Relaxed structures from a DFT study of CH3C(CH3)N adsorbed on Co(0001)

They can include metastable forms and reference structures, such as a clean host or a free molecule. Learned potentials proposed many of the starting structures, and made any amorphous part.

A slab (C3Co64H6N, net moment 103.6 μB), relaxed in rev-vdW-DF2 with the first 32 atoms held:
74
Lattice="9.913 0 0 -4.9565 8.5849 0 0 0 22.5" pbc="T T F"
Co 0 1.431 6
Co 2.478 1.431 6
Co 4.957 1.431 6
Co 7.435 1.431 6
Co -1.239 3.577 6
Co 1.239 3.577 6
Co 3.717 3.577 6
Co 6.196 3.577 6
Co -2.478 5.723 6
Co 0 5.723 6
Co 2.478 5.723 6
Co 4.957 5.723 6
Co -3.717 7.87 6
Co -1.239 7.87 6
Co 1.239 7.87 6
Co 3.717 7.87 6
Co 1.239 0.715 8.001
Co 3.717 0.715 8.001
Co 6.196 0.715 8.001
Co 8.674 0.715 8.001
Co 0 2.862 8.001
Co 2.478 2.862 8.001
Co 4.957 2.862 8.001
Co 7.435 2.862 8.001
Co -1.239 5.008 8.001
Co 1.239 5.008 8.001
Co 3.717 5.008 8.001
Co 6.196 5.008 8.001
Co -2.478 7.154 8.001
Co 0 7.154 8.001
Co 2.478 7.154 8.001
Co 4.957 7.154 8.001
Co 0.008 1.429 10.034
Co 2.485 1.427 10.038
Co 4.964 1.428 10.035
Co 7.443 1.43 10.039
Co -1.23 3.574 10.036
Co 1.252 3.581 10.047
Co 3.721 3.579 10.047
Co 6.203 3.574 10.036
Co -2.47 5.72 10.035
Co 0.015 5.719 10.039
Co 2.486 5.723 10.049
Co 4.958 5.717 10.038
Co -3.708 7.868 10.032
Co -1.234 7.867 10.035
Co 1.256 7.862 10.052
Co 3.714 7.862 10.052
Co 1.24 0.716 11.978
Co 3.726 0.716 11.979
Co 6.199 0.727 11.974
Co 8.682 0.726 11.974
Co 2.485 2.821 11.978
Co 0.005 2.86 11.978
Co 4.965 2.86 11.979
Co 7.442 2.863 11.981
Co -1.232 5.003 11.973
Co 1.204 4.986 12.047
Co 6.201 5.001 11.974
Co -2.474 7.147 11.979
Co -0.028 7.168 11.963
Co 4.995 7.165 11.961
Co 3.767 4.982 12.052
Co 2.483 7.199 12.066
N 2.48 5.661 13.253
C 2.479 6.505 14.285
H 0.317 6.57 14.43
H 4.641 6.566 14.433
C 1.207 6.814 15.03
C 3.751 6.81 15.033
H 1.17 7.874 15.321
H 3.789 7.869 15.327
H 1.173 6.213 15.958
H 3.783 6.206 15.959

A slab (C3Co64H6N, net moment 103.6 μB), relaxed in rev-vdW-DF2 with the first 32 atoms held:
74
Lattice="9.913 0 0 -4.9565 8.5849 0 0 0 22.5" pbc="T T F"
Co 0 1.431 6
Co 2.478 1.431 6
Co 4.957 1.431 6
Co 7.435 1.431 6
Co -1.239 3.577 6
Co 1.239 3.577 6
Co 3.717 3.577 6
Co 6.196 3.577 6
Co -2.478 5.723 6
Co 0 5.723 6
Co 2.478 5.723 6
Co 4.957 5.723 6
Co -3.717 7.87 6
Co -1.239 7.87 6
Co 1.239 7.87 6
Co 3.717 7.87 6
Co 1.239 0.715 8.001
Co 3.717 0.715 8.001
Co 6.196 0.715 8.001
Co 8.674 0.715 8.001
Co 0 2.862 8.001
Co 2.478 2.862 8.001
Co 4.957 2.862 8.001
Co 7.435 2.862 8.001
Co -1.239 5.008 8.001
Co 1.239 5.008 8.001
Co 3.717 5.008 8.001
Co 6.196 5.008 8.001
Co -2.478 7.154 8.001
Co 0 7.154 8.001
Co 2.478 7.154 8.001
Co 4.957 7.154 8.001
Co 0.001 1.424 10.038
Co 2.487 1.427 10.035
Co 4.971 1.426 10.039
Co 7.443 1.431 10.049
Co 1.249 3.575 10.032
Co 3.723 3.575 10.035
Co -2.47 5.722 10.039
Co 0.008 5.722 10.034
Co 2.485 5.719 10.038
Co 4.964 5.721 10.035
Co -3.71 7.866 10.036
Co -1.23 7.867 10.036
Co 1.252 7.874 10.047
Co 3.721 7.872 10.047
Co -1.243 3.569 10.052
Co 6.213 3.57 10.052
Co 1.244 0.709 11.974
Co 3.724 0.71 11.973
Co 6.16 0.693 12.047
Co 0.038 2.873 11.961
Co 2.483 2.855 11.979
Co 4.928 2.875 11.963
Co -1.231 5.018 11.974
Co 1.24 5.008 11.978
Co 3.726 5.008 11.979
Co 6.2 5.019 11.975
Co 2.485 7.113 11.978
Co -2.471 7.155 11.981
Co 0.005 7.153 11.977
Co 4.965 7.152 11.979
Co 8.723 0.69 12.052
Co 7.439 2.906 12.066
N 7.436 1.366 13.254
C 7.436 2.199 14.294
H -0.316 2.262 14.441
H 5.274 2.265 14.438
C -1.206 2.502 15.042
C 6.164 2.506 15.039
H -1.169 3.56 15.341
H 6.128 3.565 15.335
H 6.129 1.902 15.965
H 8.74 1.894 15.966

A slab (C3Co64H6N, net moment 103.7 μB), relaxed in rev-vdW-DF2 with the first 32 atoms held:
74
Lattice="9.913 0 0 -4.9565 8.5849 0 0 0 22.5" pbc="T T F"
Co 0 1.431 6
Co 2.478 1.431 6
Co 4.957 1.431 6
Co 7.435 1.431 6
Co -1.239 3.577 6
Co 1.239 3.577 6
Co 3.717 3.577 6
Co 6.196 3.577 6
Co -2.478 5.723 6
Co 0 5.723 6
Co 2.478 5.723 6
Co 4.957 5.723 6
Co -3.717 7.87 6
Co -1.239 7.87 6
Co 1.239 7.87 6
Co 3.717 7.87 6
Co 1.239 0.715 8.001
Co 3.717 0.715 8.001
Co 6.196 0.715 8.001
Co 8.674 0.715 8.001
Co 0 2.862 8.001
Co 2.478 2.862 8.001
Co 4.957 2.862 8.001
Co 7.435 2.862 8.001
Co -1.239 5.008 8.001
Co 1.239 5.008 8.001
Co 3.717 5.008 8.001
Co 6.196 5.008 8.001
Co -2.478 7.154 8.001
Co 0 7.154 8.001
Co 2.478 7.154 8.001
Co 4.957 7.154 8.001
Co 0.011 1.425 10.032
Co 2.487 1.429 10.027
Co 4.963 1.422 10.031
Co 7.444 1.426 10.039
Co -1.231 3.576 10.033
Co 6.207 3.575 10.032
Co -2.47 5.722 10.038
Co 0.009 5.717 10.028
Co 4.957 5.713 10.047
Co -3.708 7.865 10.037
Co -1.232 7.864 10.04
Co 1.243 7.863 10.031
Co 3.728 7.865 10.032
Co 1.249 3.574 10.061
Co 3.721 3.575 10.06
Co 2.485 5.712 10.059
Co 1.248 0.718 11.974
Co 3.724 0.715 11.974
Co 6.203 0.712 11.976
Co 8.683 0.713 11.977
Co -0.024 2.842 11.975
Co 4.994 2.838 11.964
Co 7.443 2.858 11.977
Co -1.228 5.004 11.976
Co 6.216 5.004 11.975
Co 0.008 7.147 11.975
Co -2.469 7.153 11.984
Co 2.482 7.185 11.963
Co 4.969 7.162 11.974
Co 2.492 2.841 12.053
Co 1.231 5.019 12.056
Co 3.759 5.025 12.058
N 2.422 4.247 13.309
C 3.05 4.609 14.412
H 4.2 2.782 14.524
H 2.036 6.513 14.533
C 3.959 3.659 15.141
C 2.673 5.863 15.149
H 4.89 4.163 15.443
H 3.57 6.418 15.461
H 3.46 3.313 16.065
H 2.118 5.595 16.067

A slab (C3Co64H6N, net moment 103.7 μB), relaxed in rev-vdW-DF2 with the first 32 atoms held:
74
Lattice="9.913 0 0 -4.9565 8.5849 0 0 0 22.5" pbc="T T F"
Co 0 1.431 6
Co 2.478 1.431 6
Co 4.957 1.431 6
Co 7.435 1.431 6
Co -1.239 3.577 6
Co 1.239 3.577 6
Co 3.717 3.577 6
Co 6.196 3.577 6
Co -2.478 5.723 6
Co 0 5.723 6
Co 2.478 5.723 6
Co 4.957 5.723 6
Co -3.717 7.87 6
Co -1.239 7.87 6
Co 1.239 7.87 6
Co 3.717 7.87 6
Co 1.239 0.715 8.001
Co 3.717 0.715 8.001
Co 6.196 0.715 8.001
Co 8.674 0.715 8.001
Co 0 2.862 8.001
Co 2.478 2.862 8.001
Co 4.957 2.862 8.001
Co 7.435 2.862 8.001
Co -1.239 5.008 8.001
Co 1.239 5.008 8.001
Co 3.717 5.008 8.001
Co 6.196 5.008 8.001
Co -2.478 7.154 8.001
Co 0 7.154 8.001
Co 2.478 7.154 8.001
Co 4.957 7.154 8.001
Co 0.011 1.424 10.032
Co 2.486 1.429 10.027
Co 4.963 1.422 10.031
Co 7.443 1.426 10.039
Co -1.231 3.576 10.033
Co 6.206 3.574 10.032
Co -2.47 5.722 10.038
Co 0.009 5.717 10.029
Co 4.957 5.713 10.048
Co -3.708 7.864 10.037
Co -1.232 7.864 10.039
Co 1.243 7.863 10.031
Co 3.728 7.865 10.032
Co 1.249 3.574 10.061
Co 3.721 3.574 10.059
Co 2.485 5.712 10.058
Co 1.248 0.718 11.974
Co 3.724 0.715 11.975
Co 6.203 0.712 11.976
Co 8.683 0.713 11.977
Co -0.025 2.842 11.975
Co 4.994 2.838 11.964
Co 7.443 2.858 11.978
Co -1.228 5.004 11.976
Co 6.215 5.003 11.976
Co 0.008 7.147 11.975
Co -2.47 7.153 11.984
Co 2.482 7.185 11.963
Co 4.968 7.161 11.975
Co 2.493 2.841 12.053
Co 1.232 5.02 12.055
Co 3.755 5.022 12.053
N 2.415 4.245 13.316
C 2.989 4.574 14.453
H 4.132 2.745 14.564
H 1.981 6.481 14.566
C 3.88 3.614 15.188
C 2.598 5.822 15.192
H 4.806 4.112 15.513
H 3.491 6.369 15.534
H 3.365 3.259 16.099
H 2.02 5.548 16.093
